Computed properties of CdAt2 (P-3m1)

The starting structure is a guess, made by putting other elements into another crystal's structure, with its cell estimated from like compounds, by learned potentials and a fit to DFT's volumes.

VASP relaxed the cell in HSE06+D3, with PBE PAW potentials (Cd, At), a 450 eV cutoff, Gaussian smearing of 0.02 eV, 25% exact exchange screened at 0.2 1/Å, Pulay mixing, and energies, forces and stresses corrected to twice the k-points along each axis by r2SCAN's change. That geometry also served for TPSS (VASP). A copy was also relaxed with r2SCAN+D3(BJ) (VASP).

Computing times, on virtual CPUs of a shared AMD EPYC server
Method | k-points | One run
HSE06+D3 (VASP) | 5×5×3 | 4.1 min on 2 CPUs
r2SCAN+D3(BJ) (VASP) | 8×8×5 | 46 s on 1 CPU
TPSS (VASP) | 8×8×5 | 90 s on 1 CPU
One run is the wall time to compute the 3-atom cell from scratch, at fixed geometry with those k-points, plus any analysis of its bands, orbitals and charges, which differs between methods. Semilocal runs correct the energies, forces and stresses of HSE06+D3 (VASP) for a coarse k-mesh, and a single run's time leaves them out.

Spin-orbit coupling splits the 6p bands of At by 2 eV or more, so the gaps, masses and densities of states of a method without it are rough. HSE06+D3 (VASP): In tests on layered crystals, this functional mostly had a layer's own lattice within 1%, but put the layers 2 to 3% too far apart.

data_CdAt2
_symmetry_space_group_name_H-M 'P-3m1'
_symmetry_Int_Tables_number 164
_cell_length_a 4.369
_cell_length_b 4.369
_cell_length_c 7.173
_cell_angle_alpha 90
_cell_angle_beta 90
_cell_angle_gamma 120
loop_
_atom_site_label
_atom_site_fract_x
_atom_site_fract_y
_atom_site_fract_z
Cd1 0 0 0
At1 0.3333 0.6667 0.2477

At 0 K, rev-vdW-DF2 in the program VASP finds no imaginary vibration at the zone centre.

Method | Band gap (eV) | Formation energy (eV/atom) | Volume per atom (Å³) | Harmonic-mean electron mass (m_e)
HSE06+D3 | 2.20 | n/a | 39.53 | n/a
r2SCAN+D3(BJ) | 1.83 | −0.784 | 38.89 | 0.140
TPSS | 1.55 | n/a | n/a | 0.135

In HSE06+D3 the gap is indirect; the conduction edge is mainly Cd s, At s and At p. HLE16 in the program VASP disagrees on the harmonic-mean electron mass, giving 0.270 m_e. PBEsol in the program ABINIT disagrees on the band gap, giving 0.87 eV.